Relaxed point defects in Bi3O2Se3 (I4/mmm)

Each is one defect in a periodic cell, named by the atoms that it adds and removes. Nearby atoms may have rearranged, and its site needn't be the most stable one. Unless it was free, the lattice is the bulk crystal's, which may come from another functional.

One interstitial Mn atom (Bi48MnO32Se48, charge +3, atomic moments summing to 3.8 μB), loosely relaxed in r2SCAN+rVV10:
129
Lattice="8.0349 -8.0349 0 8.0349 8.0349 0 6.0262 2.0087 22.3652" pbc="T T T"
Se 10.038 -6.023 1.169
Se 6.035 -1.95 1.168
Se 10.039 -2.005 1.17
Se 14.08 -1.992 1.191
Se 6.04 1.991 1.201
Se 10.066 2.012 1.173
Se 14.073 1.962 1.167
Se 10.066 6.03 1.173
Bi 8.024 -4.012 2.625
Bi 12.093 4.022 2.622
Bi 3.975 -0.036 2.681
Bi 8.108 -0.034 2.682
Bi 12.011 0.043 2.68
Bi 16.143 0.043 2.681
Bi 8.191 4.021 2.748
Bi 11.924 -4.013 2.757
O 6.033 4.02 3.811
O 8.046 -6.035 3.861
O 6.036 -4.015 3.868
O 10.005 -4.015 3.912
O 4.023 -1.992 3.859
O 8.046 -1.992 3.861
O 12.018 -2.017 3.885
O 2.019 0.003 3.905
O 6.035 0.034 3.852
O 10.055 0.003 3.905
O 14.07 -0.027 3.852
O 3.983 2.024 3.885
O 8.084 2.024 3.885
O 12.058 1.999 3.859
O 10.102 4.02 3.909
O 8.084 6.018 3.884
Bi 6.037 -1.991 5.11
Bi 14.073 -2.015 5.088
Bi 6.037 2.022 5.089
Bi 14.073 1.998 5.11
Bi 10.042 -6.029 5.194
Bi 10.041 -1.999 5.194
Bi 10.068 2.007 5.191
Bi 10.068 6.034 5.191
Se 12.074 4.019 6.55
Se 8.023 -4.012 6.554
Se 12.044 -4.014 6.557
Se 4.03 0.015 6.555
Se 8.033 0.015 6.556
Se 12.064 -0.012 6.556
Se 16.071 -0.013 6.556
Se 8.054 4.022 6.556
Bi 8.027 -4.018 9.212
Bi 12.051 -4.018 9.21
Bi 4.021 0.005 9.211
Bi 8.03 0.007 9.214
Bi 12.054 -0.001 9.213
Bi 16.067 -0.002 9.215
Bi 8.036 4.016 9.21
Bi 12.058 4.017 9.206
Se 10.042 -6.029 9.736
Se 6.023 -2.008 9.743
Se 10.041 -2.011 9.736
Se 10.043 2.007 9.735
Se 14.056 2.008 9.744
Se 10.045 6.024 9.731
Se 14.057 -2.012 9.751
Se 6.022 2.01 9.75
Se 12.04 -4.011 12.622
Se 8.029 0.011 12.626
Se 12.041 0.007 12.624
Se 16.06 0.01 12.628
Se 8.025 4.026 12.626
Se 12.042 4.024 12.618
Se 16.062 4.027 12.627
Se 12.041 8.044 12.619
Bi 10.03 -2.006 13.159
Bi 14.049 -2.007 13.156
Bi 6.015 2.011 13.153
Bi 10.028 2.013 13.154
Bi 14.051 2.012 13.153
Bi 18.062 2.01 13.155
Bi 10.025 6.028 13.152
Bi 14.053 6.029 13.154
Se 10.029 -2.013 15.816
Se 14.025 -2.013 15.815
Se 6 2.002 15.812
Se 10.02 2.01 15.811
Se 14.035 2.01 15.811
Se 18.056 2.002 15.812
Se 10.011 6.024 15.802
Se 14.041 6.022 15.805
Bi 8.009 -0.003 17.168
Bi 16.026 -0.003 17.169
Bi 7.993 4.01 17.169
Bi 16.043 4.01 17.168
Bi 12.019 -4.03 17.259
Bi 12.019 -0.001 17.259
Bi 12.016 4.011 17.274
Bi 12.017 8.031 17.274
O 8.005 2.004 18.448
O 16.036 2.004 18.449
O 14.045 -4.02 18.498
O 12.021 -2.014 18.508
O 16.02 -2.013 18.462
O 10.002 -0.01 18.498
O 14.044 -0.008 18.499
O 18.023 -0.019 18.491
O 12.021 2.023 18.519
O 20.057 1.986 18.521
O 9.988 4.027 18.491
O 14.06 4.029 18.491
O 18.036 4.016 18.498
O 12.021 6.022 18.524
O 16.055 6.022 18.464
O 14.061 8.014 18.489
Bi 9.891 6.021 19.603
Bi 14.139 6.021 19.601
Bi 10.024 -2.016 19.744
Bi 14.006 -2.015 19.745
Bi 9.94 1.948 19.686
Bi 14.089 1.95 19.684
Bi 6.058 2.056 19.684
Bi 17.974 2.058 19.687
Se 12.021 -4.068 21.193
Se 8.009 -0.009 21.196
Se 12.02 0.035 21.193
Se 16.031 -0.01 21.193
Se 12.009 3.845 21.219
Se 7.994 4.019 21.193
Se 16.042 4.017 21.196
Se 12.016 8.193 21.209
Mn 12.01 6.021 22.257

One interstitial Mn atom (Bi48MnO32Se48, charge +1, atomic moments summing to 3.8 μB), relaxed in r2SCAN+rVV10:
129
Lattice="8.0349 -8.0349 0 8.0349 8.0349 0 6.0262 2.0087 22.3652" pbc="T T T"
Se 10.042 -6.014 1.169
Se 6.028 -2.004 1.169
Se 10.042 -2.013 1.168
Se 14.065 -1.899 1.209
Se 6.029 1.905 1.207
Se 10.048 2.02 1.17
Se 14.061 2.014 1.17
Se 10.046 6.022 1.168
Bi 8.026 -4.012 2.599
Bi 3.979 -0.033 2.635
Bi 8.08 -0.033 2.635
Bi 12.016 0.041 2.635
Bi 16.115 0.042 2.634
Bi 12.07 4.022 2.598
Bi 11.986 -4.013 2.678
Bi 8.109 4.021 2.676
O 8.042 -6.025 3.843
O 6.027 -4.014 3.847
O 4.01 -2.001 3.843
O 8.042 -2.002 3.843
O 12.029 -2 3.848
O 6.026 0.008 3.834
O 14.062 0 3.835
O 3.993 2.008 3.848
O 8.058 2.008 3.848
O 12.045 2.01 3.843
O 6.027 4.021 3.831
O 8.059 6.035 3.848
O 10.026 -4.014 3.869
O 2.009 0.004 3.872
O 10.045 0.004 3.872
O 10.062 4.021 3.869
Bi 10.045 -6.019 5.124
Bi 6.027 -1.998 5.08
Bi 10.046 -2.005 5.125
Bi 14.063 -2.002 5.062
Bi 6.027 2.01 5.063
Bi 10.044 2.014 5.124
Bi 14.063 2.007 5.079
Bi 10.044 6.029 5.124
Se 8.027 -4.01 6.536
Se 12.049 -4.011 6.538
Se 4.02 0.009 6.539
Se 8.026 0.009 6.538
Se 12.057 -0.002 6.538
Se 16.064 -0.001 6.539
Se 8.036 4.022 6.538
Se 12.056 4.022 6.537
Bi 8.027 -4.017 9.187
Bi 12.05 -4.018 9.187
Bi 4.016 0.002 9.188
Bi 8.028 0.003 9.187
Bi 12.05 -0.002 9.187
Bi 16.064 -0.002 9.191
Bi 8.03 4.015 9.188
Bi 12.051 4.017 9.187
Se 10.041 -6.029 9.734
Se 6.02 -2.011 9.739
Se 10.039 -2.014 9.735
Se 14.055 -2.015 9.742
Se 6.02 2.006 9.74
Se 10.039 2.005 9.733
Se 14.054 2.006 9.737
Se 10.04 6.021 9.734
Se 12.039 -4.015 12.628
Se 8.024 0.005 12.634
Se 12.041 0.001 12.629
Se 16.057 0.005 12.635
Se 8.022 4.023 12.633
Se 12.039 4.021 12.628
Se 16.059 4.023 12.633
Se 12.038 8.038 12.629
Bi 10.03 -2.01 13.179
Bi 14.047 -2.008 13.179
Bi 6.011 2.007 13.176
Bi 10.031 2.01 13.177
Bi 14.047 2.009 13.177
Bi 18.062 2.006 13.179
Bi 10.027 6.026 13.182
Bi 14.048 6.024 13.181
Se 10.029 -2.013 15.826
Se 14.036 -2.014 15.827
Se 6.004 2.002 15.825
Se 10.028 2.009 15.824
Se 14.036 2.009 15.824
Se 18.064 2.001 15.824
Se 10.023 6.02 15.826
Se 14.043 6.021 15.828
Bi 8.012 -0.009 17.238
Bi 16.048 -0.008 17.237
Bi 8.014 4.015 17.238
Bi 16.046 4.015 17.237
Bi 12.03 -4.027 17.285
Bi 12.029 0 17.285
Bi 12.029 4.004 17.302
Bi 12.029 8.039 17.303
O 14.049 -4.024 18.519
O 12.031 -2.013 18.517
O 16.032 -2.012 18.494
O 10.014 -0.003 18.519
O 14.049 -0.003 18.518
O 18.038 0.004 18.519
O 8.013 2.005 18.49
O 12.031 2.008 18.531
O 16.047 2.005 18.49
O 20.066 2.001 18.531
O 10.003 4.005 18.519
O 14.059 4.005 18.519
O 18.049 4.011 18.517
O 12.03 6.022 18.53
O 16.065 6.022 18.494
O 14.06 8.039 18.519
Bi 6.046 2.044 19.728
Bi 9.975 1.964 19.73
Bi 14.079 1.964 19.728
Bi 18.008 2.045 19.729
Bi 9.956 6.022 19.685
Bi 14.098 6.022 19.683
Bi 10.029 -2.014 19.765
Bi 14.026 -2.014 19.765
Se 12.032 -4.021 21.192
Se 8.014 -0.015 21.192
Se 12.035 -0.007 21.192
Se 16.05 -0.014 21.191
Se 12.025 3.882 21.177
Se 8.015 4.024 21.192
Se 16.046 4.025 21.194
Se 12.028 8.172 21.178
Mn 12.044 6.028 22.335

One interstitial Mn atom (Bi48MnO32Se48, charge +2, atomic moments summing to 4.5 μB), loosely relaxed in r2SCAN+rVV10:
129
Lattice="8.0349 -8.0349 0 8.0349 8.0349 0 6.0262 2.0087 22.3652" pbc="T T T"
Se 10.053 -6.02 1.171
Se 6.034 -1.996 1.172
Se 10.051 -2.006 1.17
Se 14.078 -1.892 1.208
Se 6.045 1.894 1.212
Se 10.059 2.016 1.173
Se 14.072 2.005 1.169
Se 10.058 6.028 1.174
Bi 8.034 -4.013 2.612
Bi 12.086 4.022 2.611
Bi 11.97 -4.014 2.744
Bi 3.988 -0.04 2.664
Bi 8.098 -0.04 2.661
Bi 12.024 0.047 2.662
Bi 16.132 0.047 2.66
Bi 8.146 4.021 2.735
O 6.036 4.02 3.846
O 8.052 -6.024 3.855
O 6.037 -4.014 3.854
O 10.035 -4.014 3.898
O 4.017 -2.003 3.855
O 8.053 -2.004 3.856
O 12.034 -2.009 3.872
O 2.019 0.004 3.891
O 6.036 0.013 3.851
O 10.056 0.003 3.891
O 14.071 -0.007 3.851
O 3.998 2.016 3.873
O 8.071 2.015 3.871
O 12.053 2.01 3.855
O 10.073 4.02 3.896
O 8.07 6.027 3.87
Bi 6.038 -2.001 5.097
Bi 14.075 -2.002 5.09
Bi 6.04 2.009 5.091
Bi 14.073 2.008 5.096
Bi 10.048 -6.028 5.162
Bi 10.049 -2.001 5.163
Bi 10.063 2.008 5.16
Bi 10.061 6.033 5.16
Se 8.028 -4.012 6.543
Se 4.029 0.007 6.547
Se 8.035 0.008 6.547
Se 12.064 -0.005 6.548
Se 16.071 -0.004 6.546
Se 8.044 4.019 6.548
Se 12.069 4.019 6.541
Se 12.054 -4.014 6.553
Bi 8.041 -4.017 9.198
Bi 12.039 -4.016 9.207
Bi 4.006 0.003 9.204
Bi 8.042 0.004 9.203
Bi 12.042 -0.001 9.207
Bi 16.078 -0.001 9.203
Bi 8.044 4.017 9.2
Bi 12.043 4.016 9.197
Se 10.04 -6.028 9.746
Se 6.021 -2.011 9.748
Se 10.038 -2.011 9.748
Se 10.04 2.008 9.747
Se 14.057 2.008 9.748
Se 10.042 6.022 9.744
Se 14.058 -2.012 9.752
Se 6.021 2.008 9.753
Se 12.039 -4.012 12.619
Se 8.021 0.008 12.626
Se 12.04 0.006 12.618
Se 16.053 0.007 12.626
Se 8.019 4.023 12.626
Se 12.039 4.024 12.611
Se 16.056 4.025 12.626
Se 12.04 8.04 12.615
Bi 10.036 -2.006 13.168
Bi 14.035 -2.007 13.172
Bi 6.001 2.007 13.166
Bi 10.035 2.01 13.161
Bi 14.037 2.011 13.166
Bi 18.068 2.008 13.161
Bi 10.032 6.029 13.158
Bi 14.039 6.028 13.166
Se 10.025 -2.012 15.823
Se 14.028 -2.013 15.825
Se 5.997 2.002 15.818
Se 10.02 2.008 15.817
Se 14.033 2.008 15.818
Se 18.054 2.004 15.817
Se 10.012 6.023 15.809
Se 14.04 6.022 15.813
Bi 8.008 -0.002 17.199
Bi 16.03 -0.002 17.201
Bi 7.996 4.01 17.2
Bi 16.042 4.009 17.199
Bi 12.019 -4.026 17.267
Bi 12.019 -0.003 17.267
Bi 12.017 4.005 17.271
Bi 12.017 8.035 17.271
O 14.042 -4.02 18.506
O 12.021 -2.013 18.511
O 16.029 -2.013 18.469
O 10.003 -0.008 18.507
O 14.042 -0.007 18.507
O 18.027 -0.01 18.495
O 8.004 2.004 18.469
O 12.021 2.012 18.515
O 16.038 2.005 18.47
O 20.057 1.995 18.514
O 9.992 4.018 18.495
O 14.054 4.018 18.495
O 18.038 4.016 18.506
O 12.022 6.021 18.509
O 16.049 6.022 18.469
O 14.055 8.024 18.493
Bi 9.916 6.021 19.621
Bi 14.117 6.021 19.614
Bi 9.957 1.956 19.704
Bi 14.073 1.956 19.702
Bi 6.04 2.051 19.7
Bi 17.991 2.052 19.703
Bi 10.023 -2.014 19.754
Bi 14.008 -2.014 19.755
Se 12.025 -4.022 21.187
Se 8.005 -0.007 21.193
Se 12.021 -0.001 21.191
Se 16.037 -0.007 21.188
Se 12.012 3.857 21.177
Se 8.001 4.017 21.19
Se 16.039 4.016 21.191
Se 12.014 8.19 21.174
Mn 12.037 6.025 22.332
